Relaxed structures from a DFT study of an adatom of In on free-standing monolayer 2H-MoTe2

They can include metastable forms and reference structures, such as a clean host or a free molecule. Learned potentials proposed many of the starting structures, and made any amorphous part.

A slab (InMo36Te72, charge +1), relaxed in HSE06:
109
Lattice="21.0747 0 0 -10.5374 18.2512 0 0 0 20" pbc="T T F"
Te 0.008 2.032 6.923
Te 3.516 2.033 6.908
Te 7.027 2.03 6.899
Te 10.537 2.03 6.899
Te 14.048 2.033 6.908
Te 17.556 2.031 6.922
Te -1.756 5.07 6.908
Te 1.763 5.069 6.907
Te 5.271 5.07 6.902
Te 8.782 5.071 6.897
Te 12.293 5.071 6.901
Te 15.801 5.07 6.908
Te -3.514 8.108 6.903
Te 0.003 8.107 6.904
Te 3.516 8.111 6.899
Te 7.027 8.111 6.897
Te 10.537 8.111 6.897
Te 14.048 8.111 6.899
Te -5.27 11.152 6.899
Te -1.756 11.151 6.898
Te 1.759 11.152 6.898
Te 5.271 11.151 6.899
Te 8.782 11.151 6.902
Te 12.293 11.151 6.899
Te -7.029 14.195 6.905
Te -3.514 14.197 6.899
Te 0.003 14.197 6.899
Te 3.518 14.196 6.904
Te 7.029 14.19 6.908
Te 10.535 14.19 6.908
Te -8.78 17.237 6.909
Te -5.271 17.241 6.905
Te -1.756 17.239 6.899
Te 1.759 17.241 6.904
Te 5.269 17.237 6.909
Te 8.782 17.229 6.923
Mo 3.51 0.005 8.698
Mo 7.027 0.004 8.689
Mo 10.537 0.003 8.689
Mo 14.053 0.004 8.697
Mo 5.275 3.043 8.693
Mo 8.782 3.044 8.687
Mo 12.289 3.043 8.693
Mo -1.756 3.052 8.703
Mo 1.774 3.052 8.705
Mo 15.791 3.051 8.705
Mo 0.004 6.078 8.696
Mo 3.517 6.087 8.693
Mo 7.028 6.085 8.687
Mo 10.536 6.085 8.687
Mo 14.047 6.087 8.693
Mo 17.561 6.079 8.696
Mo -1.756 9.123 8.689
Mo 1.761 9.125 8.688
Mo 5.272 9.124 8.687
Mo 8.782 9.123 8.687
Mo 12.292 9.124 8.687
Mo 15.804 9.125 8.688
Mo -3.513 12.167 8.686
Mo 0.002 12.167 8.686
Mo 3.516 12.164 8.688
Mo 7.024 12.162 8.693
Mo 10.54 12.162 8.693
Mo 14.048 12.164 8.689
Mo -5.27 15.211 8.69
Mo -1.756 15.21 8.686
Mo 1.759 15.211 8.689
Mo 5.276 15.209 8.697
Mo 8.782 15.19 8.706
Mo 12.289 15.209 8.698
Mo -10.528 18.246 8.704
Mo 7.017 18.247 8.704
Te 0.006 2.032 10.47
Te 3.533 2.031 10.488
Te 7.033 2.029 10.479
Te 10.532 2.029 10.479
Te 14.031 2.031 10.487
Te 17.557 2.031 10.472
Te -1.756 5.083 10.488
Te 1.77 5.085 10.487
Te 5.277 5.074 10.479
Te 8.782 5.071 10.476
Te 12.287 5.074 10.479
Te 15.795 5.085 10.486
Te -3.514 8.116 10.477
Te 0.004 8.116 10.477
Te 3.518 8.117 10.478
Te 7.027 8.111 10.476
Te 10.537 8.111 10.476
Te 14.046 8.117 10.478
Te 5.267 11.147 10.479
Te 8.782 11.145 10.479
Te 12.297 11.147 10.479
Te -5.267 11.154 10.476
Te -1.755 11.154 10.474
Te 1.757 11.154 10.475
Te -7.022 14.19 10.478
Te -3.511 14.195 10.474
Te 0 14.195 10.474
Te 3.511 14.191 10.477
Te 7.019 14.177 10.488
Te 10.545 14.177 10.488
Te -8.769 17.23 10.49
Te -5.262 17.237 10.478
Te -1.755 17.236 10.476
Te 1.752 17.237 10.478
Te 5.258 17.231 10.489
Te 8.781 17.23 10.471
In 19.327 1.011 13.103

A slab (InMo36Te72, net moment 1 μB), relaxed in HSE06:
109
Lattice="21.0747 0 0 -10.5374 18.2512 0 0 0 20" pbc="T T F"
Te 3.533 2.029 7.043
Te 7.035 2.028 7.031
Te 10.537 2.026 7.029
Te 14.049 2.012 7.045
Te 0.044 2.053 7.017
Te -1.739 5.083 7.02
Te 1.767 5.086 7.043
Te 5.279 5.076 7.024
Te 8.788 5.073 7.03
Te 12.302 5.062 7.043
Te 15.811 5.053 7.031
Te -3.513 8.098 7.048
Te 0.002 8.122 7.022
Te 3.518 8.12 7.031
Te 7.031 8.117 7.03
Te 10.54 8.114 7.027
Te 14.05 8.109 7.032
Te 1.746 11.149 7.028
Te -5.273 11.151 7.027
Te -1.763 11.151 7.032
Te 5.267 11.156 7.03
Te 8.779 11.165 7.043
Te 12.291 11.156 7.032
Te -7.037 14.202 7.048
Te -3.518 14.19 7.032
Te -0.01 14.189 7.03
Te 3.496 14.177 7.046
Te 7.011 14.204 7.046
Te 10.526 14.209 7.032
Te -8.76 17.245 7.021
Te -5.259 17.234 7.023
Te -1.765 17.23 7.028
Te 1.732 17.232 7.046
Te 5.193 17.194 6.996
Te 17.6 1.998 7.12
Te 8.775 17.285 7.122
Mo 10.512 0.003 8.822
Mo 0.116 0.076 8.834
Mo 8.791 3.043 8.818
Mo 12.288 3.025 8.827
Mo -1.632 3.103 8.833
Mo 1.779 3.055 8.826
Mo 5.29 3.054 8.817
Mo 15.77 3.055 8.834
Mo -0.004 6.115 8.822
Mo 3.534 6.096 8.817
Mo 7.029 6.087 8.816
Mo 10.54 6.09 8.818
Mo 14.065 6.085 8.823
Mo 17.568 6.054 8.826
Mo -1.747 9.126 8.82
Mo 1.751 9.128 8.818
Mo 5.275 9.133 8.818
Mo 8.788 9.126 8.818
Mo 12.291 9.125 8.819
Mo 15.799 9.129 8.82
Mo 3.501 12.144 8.822
Mo -3.522 12.162 8.819
Mo -0.008 12.166 8.82
Mo 7.008 12.172 8.828
Mo 10.546 12.18 8.823
Mo 14.049 12.16 8.82
Mo -5.263 15.217 8.82
Mo -1.761 15.203 8.82
Mo 1.736 15.197 8.827
Mo 5.242 15.199 8.838
Mo 8.775 15.171 8.836
Mo 12.271 15.229 8.827
Mo -6.999 18.233 8.823
Mo -3.513 18.246 8.818
Mo 3.49 18.235 8.837
Mo 6.841 18.146 8.852
Te 17.601 2.032 10.539
Te 8.805 17.269 10.539
Te 3.542 2.031 10.599
Te 7.034 2.029 10.603
Te 10.527 2.027 10.615
Te 14.034 2.023 10.622
Te 0.062 2.064 10.647
Te -1.733 5.099 10.632
Te 1.773 5.094 10.599
Te 5.28 5.077 10.609
Te 8.786 5.074 10.603
Te 12.296 5.07 10.6
Te 15.805 5.07 10.622
Te -3.512 8.104 10.595
Te 0.004 8.125 10.616
Te 3.518 8.119 10.602
Te 7.03 8.114 10.603
Te 10.539 8.113 10.609
Te 14.048 8.113 10.608
Te 1.743 11.145 10.61
Te 5.262 11.146 10.614
Te -5.272 11.151 10.612
Te -1.764 11.151 10.606
Te 8.782 11.156 10.601
Te 12.294 11.152 10.608
Te -7.031 14.199 10.596
Te -3.518 14.189 10.607
Te -0.016 14.186 10.614
Te 3.484 14.161 10.61
Te 7.012 14.185 10.623
Te 10.537 14.194 10.624
Te -8.743 17.243 10.634
Te -5.254 17.234 10.616
Te -1.77 17.23 10.61
Te 1.712 17.229 10.61
Te 5.157 17.174 10.689
In 17.667 0.059 13.004

A slab (InMo36Te72, net moment 1 μB), relaxed in HSE06:
109
Lattice="21.0747 0 0 -10.5374 18.2512 0 0 0 20" pbc="T T F"
Te 0.016 2.097 6.94
Te 6.974 14.151 6.932
Te 3.511 2.046 6.99
Te 7.025 2.031 6.982
Te 10.541 2.03 6.978
Te 14.059 2.026 6.992
Te 17.574 2.028 6.994
Te -1.756 5.084 6.989
Te 1.767 5.092 6.983
Te 5.272 5.078 6.978
Te 8.784 5.072 6.978
Te 12.296 5.07 6.98
Te 15.805 5.069 6.98
Te -3.513 8.113 6.979
Te 0 8.118 6.977
Te 3.508 8.116 6.976
Te 7.022 8.11 6.975
Te 10.536 8.115 6.979
Te 14.051 8.11 6.977
Te 5.252 11.138 6.975
Te -5.265 11.151 6.979
Te -1.756 11.154 6.977
Te 1.749 11.153 6.974
Te 8.768 11.154 6.987
Te 12.297 11.154 6.977
Te -7.001 14.183 6.958
Te -3.507 14.197 6.979
Te 0 14.196 6.975
Te 3.506 14.192 6.99
Te 10.543 14.19 7.002
Te -8.772 17.239 7
Te -5.267 17.24 6.983
Te -1.75 17.24 6.979
Te 1.762 17.24 6.98
Te 5.281 17.227 6.98
Te 8.829 17.203 7.055
Mo 3.531 0.021 8.77
Mo 7.032 0 8.766
Mo 10.545 0.005 8.767
Mo 17.54 0.004 8.772
Mo 0.065 0.153 8.771
Mo 8.786 3.044 8.765
Mo 12.293 3.043 8.769
Mo -1.735 3.058 8.775
Mo 1.755 3.079 8.777
Mo 5.273 3.057 8.769
Mo 15.809 3.055 8.777
Mo 0.007 6.099 8.771
Mo 3.52 6.099 8.77
Mo 7.027 6.087 8.765
Mo 10.54 6.085 8.765
Mo 14.052 6.083 8.768
Mo 17.554 6.089 8.771
Mo -5.267 9.123 8.766
Mo -1.755 9.126 8.766
Mo 1.752 9.13 8.767
Mo 5.263 9.118 8.766
Mo 8.772 9.12 8.765
Mo 12.299 9.124 8.764
Mo 10.539 12.144 8.767
Mo -7.015 12.17 8.766
Mo -3.508 12.166 8.765
Mo -0.001 12.168 8.765
Mo 3.502 12.153 8.767
Mo 6.985 12.161 8.77
Mo 8.671 15.066 8.773
Mo -8.714 15.175 8.771
Mo -5.265 15.202 8.767
Mo -1.75 15.21 8.765
Mo 1.747 15.214 8.767
Mo 5.279 15.197 8.772
Mo 3.523 18.239 8.772
Te 17.576 2.03 10.541
Te 10.537 8.115 10.549
Te 8.769 11.149 10.546
Te 3.501 14.189 10.546
Te 10.547 14.176 10.537
Te -8.764 17.237 10.541
Te 8.835 17.207 10.463
Te 3.524 2.045 10.556
Te 7.03 2.03 10.551
Te 10.537 2.03 10.555
Te 14.046 2.026 10.552
Te 0.009 2.093 10.603
Te -1.756 5.094 10.554
Te 1.771 5.103 10.562
Te 5.276 5.08 10.558
Te 8.784 5.072 10.551
Te 12.292 5.073 10.554
Te 15.799 5.083 10.563
Te -3.514 8.119 10.555
Te 0 8.124 10.559
Te 3.51 8.12 10.558
Te 7.023 8.11 10.555
Te 14.049 8.115 10.553
Te 5.249 11.134 10.559
Te 12.299 11.15 10.553
Te -5.264 11.151 10.551
Te -1.756 11.155 10.553
Te 1.748 11.154 10.558
Te 6.967 14.143 10.613
Te -6.996 14.179 10.578
Te -3.505 14.195 10.551
Te -0.002 14.195 10.555
Te -5.262 17.239 10.552
Te -1.751 17.239 10.552
Te 1.757 17.237 10.557
Te 5.274 17.223 10.564
In 19.256 0.738 13.068

A slab (InMo36Te72, charge -1, net moment 2 μB), relaxed in r2SCAN+rVV10:
109
Lattice="21.2375 0 0 -10.6187 18.3922 0 0 0 20" pbc="T T F"
Te 3.574 2.026 7.116
Te 7.088 2.04 7.138
Te 10.617 2.04 7.133
Te 14.145 2.053 7.146
Te 17.63 2.078 7.052
Te 5.311 5.097 7.146
Te 8.848 5.109 7.134
Te 12.382 5.113 7.13
Te 15.915 5.114 7.145
Te -3.54 8.179 7.133
Te -0.004 8.192 7.122
Te 3.534 8.174 7.14
Te 7.076 8.177 7.136
Te 10.619 8.176 7.133
Te 14.162 8.177 7.134
Te -5.309 11.243 7.133
Te -1.777 11.245 7.137
Te 1.764 11.244 7.136
Te 5.308 11.247 7.138
Te 8.861 11.247 7.146
Te 12.397 11.233 7.139
Te -3.548 14.31 7.136
Te -0.01 14.308 7.135
Te 3.52 14.301 7.122
Te 10.656 14.282 7.111
Te -1.774 17.369 7.133
Te 1.762 17.368 7.134
Te -0.026 2.09 7.244
Te -1.773 5.114 7.173
Te 1.767 5.108 7.157
Te -7.086 14.31 7.154
Te 7.078 14.314 7.162
Te -8.885 17.391 7.192
Te -5.319 17.374 7.154
Te 5.296 17.371 7.167
Te 8.795 17.369 7.246
Mo 7.087 0 8.935
Mo 14.123 0.01 8.935
Mo 5.323 3.042 8.942
Mo 8.854 3.063 8.929
Mo 12.37 3.077 8.929
Mo 15.927 3.066 8.944
Mo 3.552 6.135 8.934
Mo 7.083 6.13 8.928
Mo 10.617 6.133 8.926
Mo 14.141 6.138 8.929
Mo 0.012 6.193 8.941
Mo 17.672 6.155 8.935
Mo -5.307 9.205 8.928
Mo -1.768 9.202 8.93
Mo 1.754 9.204 8.929
Mo 5.305 9.201 8.927
Mo 8.853 9.194 8.928
Mo 12.394 9.192 8.929
Mo 7.08 12.25 8.933
Mo -7.073 12.253 8.935
Mo -3.547 12.268 8.93
Mo -0.008 12.267 8.928
Mo 3.527 12.271 8.929
Mo 10.648 12.264 8.942
Mo -5.309 15.327 8.94
Mo -1.78 15.328 8.93
Mo 1.761 15.32 8.93
Mo 5.254 15.296 8.941
Mo -0.009 18.387 8.928
Mo 3.548 0.024 8.955
Mo 21.228 0.006 9
Mo 17.605 0.177 8.954
Mo 19.265 3.043 8.954
Mo 1.911 3.058 8.954
Mo 8.938 15.207 8.954
Mo 12.373 15.305 8.955
Te 7.101 2.041 10.731
Te 10.616 2.04 10.723
Te 14.131 2.053 10.725
Te -0.027 2.16 10.676
Te -1.783 5.138 10.712
Te 1.779 5.133 10.727
Te 5.319 5.108 10.722
Te 8.85 5.11 10.72
Te 12.379 5.115 10.725
Te 15.908 5.126 10.726
Te -3.542 8.187 10.727
Te -0.003 8.204 10.745
Te 3.537 8.181 10.719
Te 7.076 8.178 10.718
Te 10.619 8.174 10.721
Te 14.162 8.177 10.722
Te -5.304 11.238 10.728
Te -1.775 11.246 10.721
Te 1.763 11.245 10.721
Te 5.303 11.241 10.72
Te 8.855 11.234 10.721
Te 12.403 11.222 10.731
Te -7.069 14.291 10.731
Te -3.539 14.304 10.73
Te -0.01 14.306 10.722
Te 3.51 14.294 10.744
Te 7.063 14.29 10.721
Te 8.733 17.335 10.674
Te -8.823 17.355 10.745
Te -5.294 17.37 10.731
Te -1.767 17.367 10.727
Te 1.755 17.366 10.726
Te 5.27 17.368 10.718
Te 3.595 2.037 10.79
Te 10.657 14.259 10.794
Te 17.615 2.087 10.856
In 21.079 0.089 12.948

A slab (InMo36Te72, charge -1), relaxed in r2SCAN+rVV10:
109
Lattice="21.2375 0 0 -10.6187 18.3922 0 0 0 20" pbc="T T F"
Te 3.614 2.079 6.974
Te -1.78 5.125 7.149
Te 8.856 5.112 7.142
Te 0.007 8.186 7.148
Te 3.541 8.167 7.143
Te -1.772 17.374 7.144
Te 10.618 2.043 7.164
Te 14.164 2.049 7.157
Te 17.703 2.049 7.152
Te 0.038 2.086 7.24
Te 7.076 2.052 7.177
Te 1.759 5.055 7.239
Te 5.314 5.098 7.174
Te 12.39 5.111 7.158
Te 15.932 5.11 7.172
Te -3.527 8.188 7.166
Te 7.078 8.172 7.165
Te 10.621 8.174 7.157
Te 14.164 8.178 7.154
Te -5.292 11.245 7.165
Te -1.756 11.249 7.151
Te 1.782 11.24 7.164
Te 5.317 11.242 7.154
Te 8.857 11.243 7.156
Te 12.393 11.244 7.172
Te -7.07 14.293 7.15
Te -3.525 14.307 7.152
Te 0.008 14.315 7.164
Te 3.556 14.314 7.153
Te 7.102 14.316 7.172
Te 10.628 14.311 7.154
Te -8.797 17.388 7.236
Te -5.354 17.387 7.234
Te 1.777 17.375 7.155
Te 5.33 17.385 7.173
Te 8.897 17.399 7.187
Mo 10.614 6.128 8.95
Mo 5.296 9.199 8.949
Mo 8.855 9.201 8.95
Mo 3.556 12.274 8.948
Mo 1.789 15.333 8.949
Mo 0.011 0.008 9.002
Mo 7.119 0.008 8.956
Mo 14.158 0.011 8.952
Mo 17.715 0.029 8.967
Mo 3.539 0.284 8.97
Mo 2.027 2.909 8.969
Mo 5.244 3.027 8.966
Mo 8.859 3.094 8.953
Mo 12.396 3.067 8.951
Mo 15.934 3.05 8.961
Mo 19.383 3.125 8.97
Mo -3.533 6.146 8.957
Mo 7.107 6.12 8.952
Mo 14.152 6.14 8.952
Mo -0.072 6.18 8.962
Mo 3.569 6.157 8.955
Mo -5.307 9.199 8.953
Mo -1.746 9.221 8.954
Mo 1.784 9.186 8.951
Mo 12.393 9.188 8.952
Mo -7.063 12.262 8.957
Mo -3.508 12.27 8.954
Mo 0.006 12.265 8.95
Mo 7.088 12.256 8.951
Mo 10.61 12.275 8.96
Mo -5.303 15.248 8.963
Mo 12.401 15.236 8.971
Mo -1.768 15.345 8.952
Mo 5.321 15.333 8.955
Mo 8.881 15.329 8.967
Mo -0.003 18.38 8.95
Te 10.62 2.042 10.737
Te 0.035 2.139 10.709
Te 7.087 2.052 10.74
Te 1.769 5.074 10.683
Te 5.319 5.11 10.742
Te 12.388 5.111 10.743
Te 15.926 5.117 10.74
Te -3.529 8.193 10.742
Te 7.077 8.174 10.735
Te 10.62 8.173 10.743
Te 14.163 8.178 10.749
Te -5.289 11.241 10.743
Te 1.783 11.242 10.735
Te 5.314 11.24 10.744
Te 8.851 11.235 10.75
Te 12.394 11.235 10.739
Te 0.011 14.314 10.737
Te 3.551 14.311 10.748
Te 7.088 14.301 10.742
Te -8.754 17.358 10.716
Te -5.334 17.387 10.69
Te 1.774 17.373 10.744
Te 5.311 17.38 10.742
Te 14.155 2.047 10.751
Te 17.686 2.055 10.784
Te -1.789 5.144 10.777
Te 8.858 5.114 10.761
Te 0.009 8.196 10.763
Te 3.544 8.174 10.759
Te -1.752 11.25 10.755
Te -7.059 14.275 10.776
Te -3.516 14.304 10.761
Te 10.624 14.292 10.781
Te -1.765 17.373 10.761
Te 8.846 17.37 10.767
Te 3.62 2.084 10.973
In 0.18 0.117 13.026

A slab (InMo36Te72, charge -1, net moment 2 μB), relaxed in r2SCAN+rVV10:
109
Lattice="21.2375 0 0 -10.6187 18.3922 0 0 0 20" pbc="T T F"
Te -0.005 2.108 7.049
Te 3.523 2.05 7.085
Te 7.063 2.038 7.084
Te 10.614 2.035 7.071
Te 14.165 2.039 7.084
Te 17.703 2.052 7.082
Te -1.781 5.12 7.092
Te 1.771 5.12 7.091
Te 5.303 5.104 7.075
Te 8.842 5.099 7.074
Te 12.384 5.099 7.074
Te 15.923 5.106 7.075
Te -3.544 8.177 7.071
Te -0.007 8.177 7.073
Te 3.532 8.177 7.071
Te 7.07 8.164 7.073
Te 10.613 8.162 7.067
Te 14.155 8.165 7.073
Te -5.309 11.228 7.069
Te -1.775 11.238 7.074
Te 1.76 11.238 7.074
Te 5.295 11.228 7.071
Te 8.836 11.223 7.086
Te 12.389 11.223 7.086
Te -7.075 14.278 7.064
Te -3.553 14.303 7.086
Te -0.007 14.301 7.07
Te 3.539 14.302 7.087
Te 7.061 14.276 7.061
Te 10.616 14.259 7.067
Te -5.332 17.368 7.084
Te -1.78 17.365 7.078
Te 1.769 17.365 7.079
Te 5.321 17.367 7.083
Te -8.89 17.35 7.163
Te 8.881 17.347 7.171
Mo 3.56 0.034 8.886
Mo 17.661 0.043 8.884
Mo 0.002 0.186 8.905
Mo -1.774 3.077 8.887
Mo 1.764 3.078 8.887
Mo 5.295 3.071 8.878
Mo 8.845 3.056 8.866
Mo 12.382 3.056 8.866
Mo 15.933 3.073 8.877
Mo -0.005 6.146 8.876
Mo 3.547 6.145 8.871
Mo 7.072 6.123 8.866
Mo 10.613 6.124 8.864
Mo 14.154 6.124 8.866
Mo 17.679 6.146 8.871
Mo -1.775 9.193 8.867
Mo 1.761 9.194 8.867
Mo 5.299 9.189 8.866
Mo 8.844 9.172 8.865
Mo 12.382 9.171 8.865
Mo 15.926 9.19 8.865
Mo -7.06 12.25 8.871
Mo -3.547 12.249 8.867
Mo 3.53 12.249 8.867
Mo 7.049 12.248 8.871
Mo 10.612 12.234 8.875
Mo -0.007 12.262 8.866
Mo 8.834 15.178 8.883
Mo 12.392 15.193 8.883
Mo -5.335 15.317 8.876
Mo -1.772 15.319 8.868
Mo 1.757 15.317 8.868
Mo 5.322 15.315 8.876
Mo -3.55 18.384 8.872
Mo -0.006 18.39 8.866
Mo 3.54 18.385 8.871
Te -8.853 17.327 10.601
Te 8.844 17.325 10.588
Te 7.075 2.039 10.659
Te 10.614 2.036 10.66
Te 14.153 2.04 10.658
Te 3.541 2.059 10.686
Te 17.686 2.061 10.687
Te -0.006 2.158 10.738
Te -1.79 5.14 10.662
Te 1.779 5.141 10.663
Te 5.309 5.114 10.667
Te 8.845 5.101 10.655
Te 12.382 5.101 10.655
Te 15.917 5.115 10.667
Te -3.547 8.183 10.664
Te -0.007 8.185 10.667
Te 3.534 8.183 10.663
Te 7.071 8.164 10.657
Te 10.613 8.159 10.661
Te 14.155 8.165 10.657
Te -5.306 11.223 10.665
Te -1.774 11.239 10.659
Te 1.759 11.238 10.659
Te 5.292 11.223 10.664
Te 8.832 11.213 10.654
Te 12.393 11.213 10.653
Te 10.616 14.239 10.697
Te -7.063 14.263 10.689
Te -3.546 14.298 10.654
Te -0.007 14.3 10.663
Te 3.532 14.298 10.654
Te 7.049 14.261 10.691
Te -5.311 17.364 10.671
Te -1.774 17.364 10.658
Te 1.763 17.364 10.657
Te 5.301 17.364 10.67
In 10.594 18.272 12.951

A slab (InMo36Te72, charge -1, net moment 4 μB), relaxed in r2SCAN+rVV10:
109
Lattice="21.2375 0 0 -10.6187 18.3922 0 0 0 20" pbc="T T F"
Te 17.647 2.116 7.038
Te 3.587 2.023 7.131
Te -0.012 8.19 7.144
Te 3.462 14.264 7.069
Te 10.694 14.269 7.086
Te 7.096 2.041 7.163
Te 10.626 2.035 7.163
Te 14.154 2.048 7.164
Te -1.779 5.132 7.182
Te 1.761 5.105 7.191
Te 5.313 5.097 7.168
Te 8.849 5.109 7.154
Te 12.38 5.113 7.154
Te 15.909 5.113 7.179
Te -3.546 8.182 7.16
Te 3.532 8.17 7.155
Te 7.075 8.184 7.169
Te 10.617 8.176 7.155
Te 14.158 8.176 7.154
Te -5.311 11.24 7.156
Te -1.783 11.241 7.153
Te 1.755 11.229 7.168
Te 12.393 11.232 7.174
Te 5.297 11.253 7.159
Te 8.858 11.256 7.166
Te -7.073 14.309 7.176
Te -3.548 14.304 7.158
Te -0.021 14.304 7.164
Te 7.084 14.356 7.247
Te -8.87 17.385 7.22
Te -5.306 17.373 7.174
Te -1.77 17.367 7.15
Te 1.769 17.355 7.158
Te -0.025 2.102 7.272
Te 5.341 17.357 7.251
Te 8.81 17.371 7.275
Mo 0.007 0.016 9.02
Mo 3.569 0.025 8.976
Mo 14.112 0.02 8.957
Mo 17.675 0.29 8.977
Mo 1.926 3.041 8.975
Mo 5.325 3.041 8.965
Mo 15.94 3.048 8.968
Mo 8.86 3.067 8.952
Mo 12.386 3.077 8.953
Mo 19.263 3.081 8.978
Mo 3.556 6.139 8.956
Mo 7.085 6.127 8.951
Mo 10.613 6.133 8.951
Mo 14.132 6.145 8.954
Mo -0.015 6.194 8.965
Mo 17.676 6.157 8.959
Mo -1.771 9.209 8.954
Mo 1.753 9.182 8.952
Mo 5.288 9.208 8.95
Mo 8.862 9.205 8.952
Mo 12.391 9.181 8.954
Mo 15.921 9.204 8.953
Mo 7.075 12.23 8.956
Mo -7.066 12.256 8.959
Mo -3.546 12.261 8.954
Mo -0.024 12.258 8.951
Mo 3.516 12.286 8.952
Mo 10.637 12.287 8.967
Mo 5.089 15.203 8.96
Mo 9.073 15.199 8.978
Mo -5.301 15.327 8.963
Mo -1.789 15.332 8.952
Mo 1.771 15.297 8.952
Mo 12.377 15.286 8.978
Mo -3.521 18.39 8.957
Mo -0.005 18.371 8.951
Te 10.625 2.034 10.74
Te -0.024 2.171 10.692
Te 1.774 5.129 10.737
Te 5.32 5.108 10.745
Te 8.85 5.11 10.747
Te 12.377 5.114 10.75
Te 15.902 5.124 10.741
Te -3.548 8.19 10.75
Te 3.535 8.177 10.749
Te 7.074 8.184 10.732
Te 10.616 8.173 10.748
Te 1.754 11.23 10.735
Te 5.293 11.248 10.745
Te 8.85 11.244 10.749
Te 12.399 11.221 10.744
Te -0.021 14.302 10.739
Te 7.067 14.333 10.682
Te 8.755 17.341 10.689
Te 1.762 17.353 10.747
Te 5.314 17.352 10.679
Te 3.606 2.032 10.818
Te 7.108 2.041 10.751
Te 14.14 2.047 10.754
Te -1.789 5.156 10.751
Te -0.011 8.202 10.769
Te 14.158 8.177 10.753
Te -5.305 11.235 10.754
Te -1.781 11.243 10.752
Te -7.057 14.29 10.756
Te -3.539 14.299 10.754
Te 3.453 14.259 10.841
Te -8.808 17.352 10.758
Te -5.282 17.369 10.755
Te -1.763 17.365 10.755
Te 17.631 2.123 10.918
Te 10.694 14.247 10.868
In 21.108 0.091 12.962

A slab (InMo36Te72, charge -1, net moment 2 μB), relaxed in HSE06:
109
Lattice="21.0747 0 0 -10.5374 18.2512 0 0 0 20" pbc="T T F"
Te 17.493 2.067 7.034
Te 3.566 1.998 7.082
Te 7.042 2.021 7.114
Te 10.539 2.022 7.109
Te 14.034 2.037 7.119
Te -1.761 5.082 7.149
Te 1.754 5.062 7.149
Te 5.272 5.054 7.123
Te 8.783 5.068 7.107
Te 12.286 5.074 7.105
Te 15.791 5.079 7.119
Te -3.509 8.12 7.109
Te 0 8.136 7.089
Te 3.509 8.109 7.111
Te 7.024 8.112 7.117
Te 10.541 8.111 7.106
Te 14.057 8.114 7.11
Te 12.309 11.142 7.113
Te -5.263 11.156 7.105
Te -1.758 11.158 7.11
Te 1.756 11.154 7.114
Te 5.27 11.158 7.11
Te 8.797 11.159 7.122
Te -7.023 14.197 7.129
Te -3.514 14.196 7.111
Te -0.005 14.195 7.109
Te 3.491 14.184 7.089
Te 7.03 14.203 7.149
Te 10.592 14.164 7.08
Te -5.269 17.236 7.129
Te -1.756 17.232 7.106
Te 1.75 17.231 7.11
Te 5.254 17.236 7.146
Te -0.017 2.075 7.223
Te 8.732 17.229 7.224
Te -8.809 17.254 7.167
Mo 3.533 0.016 8.925
Mo 14.01 0.012 8.903
Mo 17.473 0.175 8.925
Mo 1.928 3.006 8.927
Mo 5.291 3.012 8.912
Mo 8.792 3.041 8.897
Mo 19.121 3.028 8.925
Mo 12.278 3.053 8.897
Mo 15.791 3.051 8.912
Mo 3.533 6.093 8.904
Mo 7.033 6.075 8.897
Mo 10.535 6.085 8.894
Mo 14.033 6.091 8.897
Mo 17.532 6.113 8.904
Mo 0 6.168 8.911
Mo -5.262 9.138 8.896
Mo -1.748 9.135 8.898
Mo 1.747 9.127 8.898
Mo 5.26 9.132 8.895
Mo 8.793 9.123 8.896
Mo 12.3 9.117 8.896
Mo 7.026 12.146 8.902
Mo -7.011 12.156 8.903
Mo -3.514 12.17 8.897
Mo -0.006 12.172 8.895
Mo 3.508 12.175 8.897
Mo 10.575 12.164 8.91
Mo 8.901 15.079 8.925
Mo -5.26 15.205 8.908
Mo -1.759 15.21 8.897
Mo 1.751 15.197 8.898
Mo 5.194 15.172 8.91
Mo 12.29 15.184 8.924
Mo -3.496 18.246 8.903
Mo -0.008 18.241 8.896
Mo -0.002 0.002 8.965
Te -0.02 2.137 10.636
Te 8.676 17.2 10.634
Te 7.057 2.021 10.692
Te 10.539 2.022 10.683
Te 14.02 2.038 10.688
Te -1.772 5.107 10.675
Te 1.766 5.089 10.677
Te 5.281 5.065 10.683
Te 8.786 5.07 10.683
Te 12.283 5.076 10.686
Te 15.783 5.091 10.688
Te -3.512 8.128 10.688
Te 0 8.15 10.715
Te 3.512 8.117 10.685
Te 7.024 8.113 10.674
Te 10.54 8.109 10.683
Te 14.056 8.114 10.682
Te 8.792 11.147 10.682
Te 12.315 11.13 10.691
Te -5.258 11.151 10.69
Te -1.757 11.16 10.683
Te 1.754 11.156 10.679
Te 5.265 11.152 10.685
Te -7.005 14.178 10.693
Te -3.504 14.191 10.69
Te -0.006 14.193 10.683
Te 3.48 14.178 10.714
Te 7.013 14.18 10.674
Te -8.752 17.22 10.704
Te -5.243 17.23 10.693
Te -1.749 17.229 10.69
Te 1.742 17.229 10.687
Te 5.227 17.233 10.677
Te 3.591 2.007 10.763
Te 17.474 2.077 10.812
Te 10.595 14.138 10.763
In 20.917 0.09 12.966
